Relaxed structures from a DFT study of CH2CO adsorbed on Ir(111) precovered with 7.8 CO per nm²

They can include metastable forms and reference structures, such as a clean host or a free molecule. Learned potentials proposed many of the starting structures, and made any amorphous part.

A slab (C10H2Ir96O9), relaxed in rev-vdW-DF2 with the first 64 atoms held:
117
Lattice="10.9144 0 0 -5.4572 9.4522 0 0 0 27.5" pbc="T T F"
Ir 1.364 0.788 6
Ir 4.093 0.788 6
Ir 6.822 0.788 6
Ir 9.55 0.788 6
Ir 0 3.151 6
Ir 2.729 3.151 6
Ir 5.457 3.151 6
Ir 8.186 3.151 6
Ir -1.364 5.514 6
Ir 1.364 5.514 6
Ir 4.093 5.514 6
Ir 6.822 5.514 6
Ir -2.729 7.877 6
Ir 0 7.877 6
Ir 2.729 7.877 6
Ir 5.457 7.877 6
Ir 0 0 8.228
Ir 2.729 0 8.228
Ir 5.457 0 8.228
Ir 8.186 0 8.228
Ir -1.364 2.363 8.228
Ir 1.364 2.363 8.228
Ir 4.093 2.363 8.228
Ir 6.822 2.363 8.228
Ir -2.729 4.726 8.228
Ir 0 4.726 8.228
Ir 2.729 4.726 8.228
Ir 5.457 4.726 8.228
Ir -4.093 7.089 8.228
Ir -1.364 7.089 8.228
Ir 1.364 7.089 8.228
Ir 4.093 7.089 8.228
Ir 0 1.575 10.456
Ir 2.729 1.575 10.456
Ir 5.457 1.575 10.456
Ir 8.186 1.575 10.456
Ir -1.364 3.938 10.456
Ir 1.364 3.938 10.456
Ir 4.093 3.938 10.456
Ir 6.822 3.938 10.456
Ir -2.729 6.301 10.456
Ir 0 6.301 10.456
Ir 2.729 6.301 10.456
Ir 5.457 6.301 10.456
Ir -4.093 8.665 10.456
Ir -1.364 8.665 10.456
Ir 1.364 8.665 10.456
Ir 4.093 8.665 10.456
Ir 1.364 0.788 12.684
Ir 4.093 0.788 12.684
Ir 6.822 0.788 12.684
Ir 9.55 0.788 12.684
Ir 0 3.151 12.684
Ir 2.729 3.151 12.684
Ir 5.457 3.151 12.684
Ir 8.186 3.151 12.684
Ir -1.364 5.514 12.684
Ir 1.364 5.514 12.684
Ir 4.093 5.514 12.684
Ir 6.822 5.514 12.684
Ir -2.729 7.877 12.684
Ir 0 7.877 12.684
Ir 2.729 7.877 12.684
Ir 5.457 7.877 12.684
Ir -0.007 0.012 14.903
Ir 2.734 0.014 14.916
Ir 1.363 2.348 14.904
Ir 4.105 2.345 14.883
Ir 6.843 2.358 14.911
Ir -0.006 4.713 14.887
Ir 2.724 4.727 14.88
Ir 5.468 4.727 14.876
Ir 8.184 4.698 14.925
Ir -4.094 7.092 14.874
Ir -1.364 7.086 14.893
Ir 1.379 7.101 14.91
Ir 4.075 7.093 14.906
Ir 0.012 9.441 14.906
Ir 2.742 9.444 14.945
Ir 9.547 2.362 14.95
Ir 5.457 1.569 17.035
Ir 1.38 3.942 17.026
Ir 4.097 3.933 17.015
Ir 0.015 6.289 17.024
Ir 5.465 6.286 17.028
Ir -4.087 8.661 17.027
Ir -2.747 6.341 17.125
Ir 8.172 1.581 17.241
Ir -1.371 8.631 17.167
Ir 0.048 1.582 17.266
Ir 2.788 1.586 17.294
Ir -1.34 3.992 17.281
Ir 6.769 3.963 17.291
Ir 2.733 6.236 17.294
Ir 1.333 8.649 17.286
Ir 4.141 8.623 17.257
C 0.224 1.625 19.105
C 8.148 1.65 19.09
C 3.148 1.796 19.093
C 6.415 4.038 19.109
C -1.218 4.315 19.099
C 2.706 5.86 19.106
C -2.846 7.088 19.057
C 4.346 8.427 19.089
C 1.264 8.601 19.125
C -1.686 8.014 19.195
H -0.836 7.417 19.557
O -3.717 6.852 19.86
H -1.888 8.83 19.904
O 8.153 1.705 20.244
O 3.412 1.93 20.211
O 6.163 4.066 20.235
O -1.143 4.545 20.23
O 2.679 5.591 20.23
O 4.463 8.297 20.23
O 0.338 1.67 20.254
O 1.227 8.552 20.28

A slab (C10H2Ir96O9), relaxed in rev-vdW-DF2 with the first 64 atoms held:
117
Lattice="10.9144 0 0 -5.4572 9.4522 0 0 0 27.5" pbc="T T F"
Ir 1.364 0.788 6
Ir 4.093 0.788 6
Ir 6.822 0.788 6
Ir 9.55 0.788 6
Ir 0 3.151 6
Ir 2.729 3.151 6
Ir 5.457 3.151 6
Ir 8.186 3.151 6
Ir -1.364 5.514 6
Ir 1.364 5.514 6
Ir 4.093 5.514 6
Ir 6.822 5.514 6
Ir -2.729 7.877 6
Ir 0 7.877 6
Ir 2.729 7.877 6
Ir 5.457 7.877 6
Ir 0 0 8.228
Ir 2.729 0 8.228
Ir 5.457 0 8.228
Ir 8.186 0 8.228
Ir -1.364 2.363 8.228
Ir 1.364 2.363 8.228
Ir 4.093 2.363 8.228
Ir 6.822 2.363 8.228
Ir -2.729 4.726 8.228
Ir 0 4.726 8.228
Ir 2.729 4.726 8.228
Ir 5.457 4.726 8.228
Ir -4.093 7.089 8.228
Ir -1.364 7.089 8.228
Ir 1.364 7.089 8.228
Ir 4.093 7.089 8.228
Ir 0 1.575 10.456
Ir 2.729 1.575 10.456
Ir 5.457 1.575 10.456
Ir 8.186 1.575 10.456
Ir -1.364 3.938 10.456
Ir 1.364 3.938 10.456
Ir 4.093 3.938 10.456
Ir 6.822 3.938 10.456
Ir -2.729 6.301 10.456
Ir 0 6.301 10.456
Ir 2.729 6.301 10.456
Ir 5.457 6.301 10.456
Ir -4.093 8.665 10.456
Ir -1.364 8.665 10.456
Ir 1.364 8.665 10.456
Ir 4.093 8.665 10.456
Ir 1.364 0.788 12.684
Ir 4.093 0.788 12.684
Ir 6.822 0.788 12.684
Ir 9.55 0.788 12.684
Ir 0 3.151 12.684
Ir 2.729 3.151 12.684
Ir 5.457 3.151 12.684
Ir 8.186 3.151 12.684
Ir -1.364 5.514 12.684
Ir 1.364 5.514 12.684
Ir 4.093 5.514 12.684
Ir 6.822 5.514 12.684
Ir -2.729 7.877 12.684
Ir 0 7.877 12.684
Ir 2.729 7.877 12.684
Ir 5.457 7.877 12.684
Ir 0.006 0.009 14.915
Ir 2.734 0.014 14.92
Ir 1.368 2.349 14.906
Ir 4.104 2.348 14.905
Ir 6.821 2.348 14.899
Ir 9.546 2.349 14.878
Ir 0.018 4.722 14.885
Ir 2.749 4.715 14.885
Ir 5.478 4.715 14.917
Ir 8.177 4.729 14.869
Ir -1.344 7.098 14.909
Ir 1.373 7.096 14.924
Ir 4.09 7.093 14.928
Ir 6.808 7.095 14.889
Ir 2.723 9.442 14.907
Ir -0.011 9.445 14.952
Ir 8.197 1.567 17.03
Ir -1.372 3.944 17.011
Ir 4.109 3.929 17.038
Ir -2.725 6.296 17.025
Ir -4.09 8.649 17.046
Ir 1.368 3.979 17.119
Ir 2.774 6.283 17.064
Ir -0.049 6.261 17.151
Ir -0.028 1.622 17.257
Ir 2.711 1.605 17.258
Ir 5.47 1.592 17.262
Ir 6.884 3.937 17.279
Ir 5.484 6.282 17.293
Ir -1.409 8.624 17.304
Ir 1.374 8.649 17.261
Ir 4.12 8.672 17.281
C 1.342 5.181 18.787
C 5.516 1.722 19.105
C 2.615 1.803 19.096
C -0.274 1.997 19.057
C 7.384 3.934 19.061
O 2.431 5.799 19.116
C 5.476 6.131 19.133
C -1.684 8.423 19.116
C 1.372 8.576 19.105
C 4.243 8.723 19.121
C 0.061 5.626 19.279
H -0.698 4.864 19.471
H 0.08 6.429 20.022
O 2.547 1.938 20.241
O -0.453 2.269 20.167
O 7.738 3.949 20.163
O -1.875 8.285 20.25
O 5.543 1.803 20.258
O 5.464 6.004 20.28
O 1.349 8.531 20.259
O 4.345 8.763 20.271

A slab (C10H2Ir96O9), relaxed in rev-vdW-DF2 with the first 64 atoms held:
117
Lattice="10.9144 0 0 -5.4572 9.4522 0 0 0 27.5" pbc="T T F"
Ir 1.364 0.788 6
Ir 4.093 0.788 6
Ir 6.822 0.788 6
Ir 9.55 0.788 6
Ir 0 3.151 6
Ir 2.729 3.151 6
Ir 5.457 3.151 6
Ir 8.186 3.151 6
Ir -1.364 5.514 6
Ir 1.364 5.514 6
Ir 4.093 5.514 6
Ir 6.822 5.514 6
Ir -2.729 7.877 6
Ir 0 7.877 6
Ir 2.729 7.877 6
Ir 5.457 7.877 6
Ir 0 0 8.228
Ir 2.729 0 8.228
Ir 5.457 0 8.228
Ir 8.186 0 8.228
Ir -1.364 2.363 8.228
Ir 1.364 2.363 8.228
Ir 4.093 2.363 8.228
Ir 6.822 2.363 8.228
Ir -2.729 4.726 8.228
Ir 0 4.726 8.228
Ir 2.729 4.726 8.228
Ir 5.457 4.726 8.228
Ir -4.093 7.089 8.228
Ir -1.364 7.089 8.228
Ir 1.364 7.089 8.228
Ir 4.093 7.089 8.228
Ir 0 1.575 10.456
Ir 2.729 1.575 10.456
Ir 5.457 1.575 10.456
Ir 8.186 1.575 10.456
Ir -1.364 3.938 10.456
Ir 1.364 3.938 10.456
Ir 4.093 3.938 10.456
Ir 6.822 3.938 10.456
Ir -2.729 6.301 10.456
Ir 0 6.301 10.456
Ir 2.729 6.301 10.456
Ir 5.457 6.301 10.456
Ir -4.093 8.665 10.456
Ir -1.364 8.665 10.456
Ir 1.364 8.665 10.456
Ir 4.093 8.665 10.456
Ir 1.364 0.788 12.684
Ir 4.093 0.788 12.684
Ir 6.822 0.788 12.684
Ir 9.55 0.788 12.684
Ir 0 3.151 12.684
Ir 2.729 3.151 12.684
Ir 5.457 3.151 12.684
Ir 8.186 3.151 12.684
Ir -1.364 5.514 12.684
Ir 1.364 5.514 12.684
Ir 4.093 5.514 12.684
Ir 6.822 5.514 12.684
Ir -2.729 7.877 12.684
Ir 0 7.877 12.684
Ir 2.729 7.877 12.684
Ir 5.457 7.877 12.684
Ir 5.469 0.003 14.895
Ir 8.21 0.009 14.907
Ir -1.36 2.357 14.949
Ir 1.363 2.352 14.882
Ir 4.103 2.36 14.906
Ir 6.825 2.357 14.907
Ir -0.001 4.711 14.88
Ir 2.747 4.733 14.908
Ir 5.449 4.719 14.911
Ir 8.18 4.708 14.889
Ir -1.37 7.084 14.863
Ir 1.388 7.09 14.882
Ir 6.808 7.095 14.901
Ir -2.737 9.449 14.884
Ir 4.107 7.078 14.955
Ir 5.458 9.446 14.952
Ir 2.732 1.579 17.018
Ir 1.369 3.935 17.027
Ir 6.82 3.924 17.046
Ir -2.698 6.303 17.025
Ir -0.006 6.299 17.015
Ir 1.379 8.656 17.031
Ir -1.312 8.62 17.123
Ir 5.431 1.54 17.167
Ir 4.09 8.661 17.244
Ir 0.05 1.608 17.283
Ir 8.152 1.593 17.273
Ir 4.084 3.895 17.287
Ir -1.358 4 17.287
Ir 2.672 6.294 17.29
Ir 5.505 6.265 17.263
Ir -4.015 8.66 17.277
C 8.054 1.749 19.106
C 0.282 1.827 19.105
C 3.964 3.759 19.12
C -1.369 4.397 19.099
C 5.766 6.074 19.086
C 2.324 6.25 19.11
C 4.08 8.642 19.095
C -3.719 8.668 19.102
C -0.629 8.897 19.05
C 5.005 0.919 19.184
H 4.035 1.328 19.505
H 5.767 1.183 19.93
O -0.408 8.022 19.851
O 0.437 1.983 20.24
O -1.379 4.659 20.224
O 5.939 5.943 20.222
O 2.099 6.212 20.241
O -3.522 8.697 20.241
O 8.003 1.875 20.256
O 3.87 3.665 20.269
O 4.097 8.628 20.25

A slab (C10H2Ir96O9), relaxed in rev-vdW-DF2 with the first 64 atoms held:
117
Lattice="10.9144 0 0 -5.4572 9.4522 0 0 0 27.5" pbc="T T F"
Ir 1.364 0.788 6
Ir 4.093 0.788 6
Ir 6.822 0.788 6
Ir 9.55 0.788 6
Ir 0 3.151 6
Ir 2.729 3.151 6
Ir 5.457 3.151 6
Ir 8.186 3.151 6
Ir -1.364 5.514 6
Ir 1.364 5.514 6
Ir 4.093 5.514 6
Ir 6.822 5.514 6
Ir -2.729 7.877 6
Ir 0 7.877 6
Ir 2.729 7.877 6
Ir 5.457 7.877 6
Ir 0 0 8.228
Ir 2.729 0 8.228
Ir 5.457 0 8.228
Ir 8.186 0 8.228
Ir -1.364 2.363 8.228
Ir 1.364 2.363 8.228
Ir 4.093 2.363 8.228
Ir 6.822 2.363 8.228
Ir -2.729 4.726 8.228
Ir 0 4.726 8.228
Ir 2.729 4.726 8.228
Ir 5.457 4.726 8.228
Ir -4.093 7.089 8.228
Ir -1.364 7.089 8.228
Ir 1.364 7.089 8.228
Ir 4.093 7.089 8.228
Ir 0 1.575 10.456
Ir 2.729 1.575 10.456
Ir 5.457 1.575 10.456
Ir 8.186 1.575 10.456
Ir -1.364 3.938 10.456
Ir 1.364 3.938 10.456
Ir 4.093 3.938 10.456
Ir 6.822 3.938 10.456
Ir -2.729 6.301 10.456
Ir 0 6.301 10.456
Ir 2.729 6.301 10.456
Ir 5.457 6.301 10.456
Ir -4.093 8.665 10.456
Ir -1.364 8.665 10.456
Ir 1.364 8.665 10.456
Ir 4.093 8.665 10.456
Ir 1.364 0.788 12.684
Ir 4.093 0.788 12.684
Ir 6.822 0.788 12.684
Ir 9.55 0.788 12.684
Ir 0 3.151 12.684
Ir 2.729 3.151 12.684
Ir 5.457 3.151 12.684
Ir 8.186 3.151 12.684
Ir -1.364 5.514 12.684
Ir 1.364 5.514 12.684
Ir 4.093 5.514 12.684
Ir 6.822 5.514 12.684
Ir -2.729 7.877 12.684
Ir 0 7.877 12.684
Ir 2.729 7.877 12.684
Ir 5.457 7.877 12.684
Ir -0.004 0.015 14.879
Ir 2.752 0.012 14.892
Ir 8.171 0.008 14.921
Ir 6.818 2.341 14.921
Ir -1.36 2.374 14.917
Ir 1.374 2.382 14.915
Ir 4.091 2.354 14.949
Ir 0.001 4.72 14.894
Ir 2.741 4.708 14.904
Ir 5.455 4.713 14.902
Ir 8.182 4.707 14.888
Ir -1.351 7.097 14.881
Ir 1.373 7.09 14.885
Ir 4.093 7.093 14.89
Ir 6.814 7.088 14.876
Ir 0.007 9.449 14.959
Ir 0.01 1.569 17.041
Ir 6.832 3.957 17.046
Ir -2.752 6.3 17.024
Ir 0.008 6.295 17.019
Ir 2.744 6.289 17.027
Ir -4.073 8.65 17.011
Ir 5.477 1.562 17.248
Ir 5.488 6.316 17.159
Ir 4.167 8.639 17.156
Ir 2.687 1.55 17.273
Ir 8.234 1.571 17.253
Ir -1.39 3.982 17.284
Ir 1.356 3.968 17.279
Ir 4.13 3.964 17.266
Ir -1.376 8.594 17.279
Ir 1.415 8.595 17.283
C 2.439 1.444 19.105
C 5.482 1.424 19.094
C 8.386 1.58 19.101
C 4.279 4.029 19.103
C 1.314 4.241 19.106
C -1.623 4.352 19.083
C -1.552 8.226 19.086
C 1.605 8.235 19.089
C 4.952 8.352 19.059
C 5.234 6.892 19.195
H 4.343 6.42 19.633
H 6.115 6.696 19.827
O 5.184 9.235 19.851
O 5.473 1.296 20.242
O 2.287 1.39 20.248
O 1.293 4.441 20.245
O -1.796 4.611 20.197
O -1.657 7.971 20.209
O 1.737 7.985 20.211
O 8.465 1.599 20.251
O 4.38 4.058 20.255

A slab (C8Ir96O8), relaxed in rev-vdW-DF2 with the first 64 atoms held:
112
Lattice="10.9144 0 0 -5.4572 9.4522 0 0 0 27.5" pbc="T T F"
Ir 1.364 0.788 6
Ir 4.093 0.788 6
Ir 6.822 0.788 6
Ir 9.55 0.788 6
Ir 0 3.151 6
Ir 2.729 3.151 6
Ir 5.457 3.151 6
Ir 8.186 3.151 6
Ir -1.364 5.514 6
Ir 1.364 5.514 6
Ir 4.093 5.514 6
Ir 6.822 5.514 6
Ir -2.729 7.877 6
Ir 0 7.877 6
Ir 2.729 7.877 6
Ir 5.457 7.877 6
Ir 0 0 8.228
Ir 2.729 0 8.228
Ir 5.457 0 8.228
Ir 8.186 0 8.228
Ir -1.364 2.363 8.228
Ir 1.364 2.363 8.228
Ir 4.093 2.363 8.228
Ir 6.822 2.363 8.228
Ir -2.729 4.726 8.228
Ir 0 4.726 8.228
Ir 2.729 4.726 8.228
Ir 5.457 4.726 8.228
Ir -4.093 7.089 8.228
Ir -1.364 7.089 8.228
Ir 1.364 7.089 8.228
Ir 4.093 7.089 8.228
Ir 0 1.575 10.456
Ir 2.729 1.575 10.456
Ir 5.457 1.575 10.456
Ir 8.186 1.575 10.456
Ir -1.364 3.938 10.456
Ir 1.364 3.938 10.456
Ir 4.093 3.938 10.456
Ir 6.822 3.938 10.456
Ir -2.729 6.301 10.456
Ir 0 6.301 10.456
Ir 2.729 6.301 10.456
Ir 5.457 6.301 10.456
Ir -4.093 8.665 10.456
Ir -1.364 8.665 10.456
Ir 1.364 8.665 10.456
Ir 4.093 8.665 10.456
Ir 1.364 0.788 12.684
Ir 4.093 0.788 12.684
Ir 6.822 0.788 12.684
Ir 9.55 0.788 12.684
Ir 0 3.151 12.684
Ir 2.729 3.151 12.684
Ir 5.457 3.151 12.684
Ir 8.186 3.151 12.684
Ir -1.364 5.514 12.684
Ir 1.364 5.514 12.684
Ir 4.093 5.514 12.684
Ir 6.822 5.514 12.684
Ir -2.729 7.877 12.684
Ir 0 7.877 12.684
Ir 2.729 7.877 12.684
Ir 5.457 7.877 12.684
Ir 2.723 0.022 14.896
Ir 5.483 0.003 14.886
Ir 10.903 0.014 14.913
Ir 1.363 2.348 14.911
Ir 4.101 2.355 14.887
Ir 6.845 2.367 14.912
Ir 0.002 4.705 14.891
Ir 2.727 4.725 14.887
Ir 5.463 4.723 14.883
Ir 8.185 4.695 14.912
Ir -1.354 7.082 14.873
Ir 1.389 7.097 14.912
Ir 4.075 7.094 14.913
Ir 6.815 7.092 14.879
Ir 9.547 2.361 14.951
Ir 2.741 9.442 14.956
Ir 5.462 1.574 17.031
Ir 1.386 3.937 17.035
Ir 4.097 3.924 17.026
Ir -2.722 6.333 17.037
Ir -0.016 6.305 17.028
Ir 5.491 6.302 17.039
Ir -4.053 8.633 17.044
Ir -1.372 8.632 17.041
Ir 8.17 1.576 17.247
Ir 0.051 1.576 17.27
Ir 2.793 1.559 17.297
Ir -1.336 3.996 17.295
Ir 6.782 3.974 17.3
Ir 2.734 6.238 17.285
Ir 1.312 8.645 17.303
Ir 4.14 8.624 17.265
C 0.192 1.642 19.111
C 3.15 1.562 19.111
C 8.073 1.6 19.095
C 6.483 4.168 19.114
C -1.242 4.328 19.113
C 2.683 5.869 19.098
C 4.31 8.427 19.096
C 1.005 8.53 19.122
O 3.411 1.563 20.238
O 8.018 1.617 20.249
O 6.279 4.308 20.244
O -1.189 4.552 20.245
O 2.642 5.611 20.224
O 4.411 8.292 20.24
O 0.282 1.7 20.261
O 0.802 8.442 20.256
